Relaxed structures: R-3m RbErO2(0001) on Fd-3m Ge(111)

4 cells of RbErO2(0001) on 3 of Ge(111), with [11-20] along [1-21]; the film is strained by +1.2% and +1.2% in the plane and −0.7% along its normal. The learned potential PET-MAD placed the film on the substrate, for up to three pairs of terminations. DFT then relaxed up to 6 Å on each side of the interface, with the rest of the substrate held and the rest of the film rigid, and the same atoms of each slab alone.

The interface (12 Er, 42 Ge, 3 H, 24 O and 12 Rb atoms), relaxed in r2SCAN+rVV10:
93
Lattice="0 6.9296 0 -6.0012 -3.4648 0 0 0 57.6" pbc="T T F"
H -5.991 1.156 6.632
H -1.99 1.156 6.632
H -3.99 4.621 6.632
Ge -5.992 1.157 8.174
Ge -1.992 1.157 8.174
Ge -3.992 4.622 8.174
Ge -5.993 -1.153 8.953
Ge -3.993 2.312 8.953
Ge -1.992 5.776 8.953
Ge -5.994 -1.154 11.398
Ge -3.993 2.311 11.398
Ge -1.993 5.775 11.398
Ge -3.994 0.001 12.22
Ge -5.994 3.465 12.22
Ge -1.993 3.465 12.22
Ge -4.001 0 14.669
Ge 0 0 14.669
Ge -2 3.465 14.669
Ge -4.001 -2.31 15.486
Ge -2 1.155 15.486
Ge 0 4.62 15.486
Ge -4.001 -2.31 17.936
Ge -2 1.155 17.936
Ge 0 4.62 17.936
Ge -2 -1.155 18.753
Ge -4.001 2.31 18.753
Ge 0 2.31 18.753
Ge -2 -1.155 21.203
Ge -4.001 2.31 21.203
Ge 0 2.31 21.203
Ge -4.001 0 22.019
Ge 0 0 22.019
Ge -2 3.465 22.019
Ge -4.003 -0.004 24.472
Ge -0.014 -0.004 24.472
Ge -2.008 3.467 24.47
Ge -4.003 -2.309 25.311
Ge -2.01 1.148 25.318
Ge -0.016 4.621 25.307
Ge -5.897 1.079 27.784
Ge -2.006 1.269 27.799
Ge -4.123 4.541 27.791
Ge -2.014 5.76 28.036
Ge -4.012 2.298 28.883
Ge -0.017 2.306 28.887
Rb -4.971 0.545 32.035
Rb -4.996 4.013 32.036
O -3.925 -1.187 33.987
O -3.927 2.278 33.997
O -0.806 0.543 34.086
O -0.804 4.013 34.084
Er -2.846 0.546 35.019
Er -2.845 4.011 35.016
Er -5.868 -1.186 35.142
Er -5.867 2.278 35.146
O -1.892 2.279 36.205
O -1.894 5.743 36.208
O -4.834 0.544 36.259
O -4.833 4.012 36.258
Rb -3.862 -1.187 38.303
Rb -0.861 0.545 38.303
Rb -3.862 2.278 38.303
Rb -0.861 4.01 38.303
O -5.862 -1.187 40.399
O -2.861 0.545 40.399
O -5.862 2.278 40.399
O -2.861 4.01 40.399
Er -4.862 0.545 41.514
Er -1.861 2.278 41.514
Er -4.862 4.01 41.514
Er -1.861 5.742 41.514
O -3.862 -1.187 42.629
O -0.861 0.545 42.629
O -3.862 2.278 42.629
O -0.861 4.01 42.629
Rb -5.862 -1.187 44.725
Rb -2.862 0.545 44.725
Rb -5.862 2.278 44.725
Rb -2.862 4.01 44.725
O -4.897 0.543 46.772
O -1.827 2.275 46.823
O -4.897 4.008 46.772
O -1.827 5.74 46.823
Er -3.852 -1.19 47.895
Er -3.852 2.275 47.895
Er -0.878 0.543 48.039
Er -0.878 4.007 48.039
O -2.917 0.543 49.028
O -2.917 4.008 49.028
O -5.794 -1.189 49.134
O -5.794 2.276 49.134
Rb -4.73 0.544 50.971
Rb -4.73 4.009 50.971

The strained slab of R-3m RbErO2(0001) alone (12 Er, 24 O and 12 Rb atoms), relaxed in r2SCAN+rVV10:
48
Lattice="0 6.9296 0 -6.0012 -3.4648 0 0 0 32" pbc="T T F"
Rb -4.995 0.543 6.657
Rb -4.995 4.008 6.657
O -3.94 -1.189 8.418
O -3.94 2.276 8.418
O -0.806 0.544 8.532
O -0.806 4.009 8.532
Er -2.842 0.544 9.508
Er -2.842 4.009 9.508
Er -5.877 -1.189 9.646
Er -5.877 2.276 9.646
O -4.831 0.544 10.722
O -1.902 2.276 10.667
O -4.831 4.009 10.722
O -1.902 5.741 10.667
Rb -3.862 -1.188 12.79
Rb -0.862 0.544 12.79
Rb -3.862 2.276 12.79
Rb -0.862 4.009 12.79
O -5.862 -1.188 14.886
O -2.862 0.544 14.886
O -5.862 2.276 14.886
O -2.862 4.009 14.886
Er -4.862 0.544 16.001
Er -1.862 2.276 16.001
Er -4.862 4.009 16.001
Er -1.862 5.741 16.001
O -3.862 -1.189 17.116
O -0.862 0.544 17.116
O -3.862 2.276 17.116
O -0.862 4.009 17.116
Rb -5.863 -1.188 19.212
Rb -2.862 0.544 19.212
Rb -5.863 2.276 19.212
Rb -2.862 4.009 19.212
O -4.897 0.541 21.259
O -1.827 2.274 21.31
O -4.897 4.006 21.259
O -1.827 5.739 21.31
Er -3.852 -1.191 22.382
Er -3.852 2.274 22.382
Er -0.878 0.541 22.526
Er -0.878 4.006 22.526
O -2.917 0.542 23.515
O -2.917 4.007 23.515
O -5.794 -1.19 23.621
O -5.794 2.274 23.621
Rb -4.731 0.543 25.458
Rb -4.731 4.008 25.458
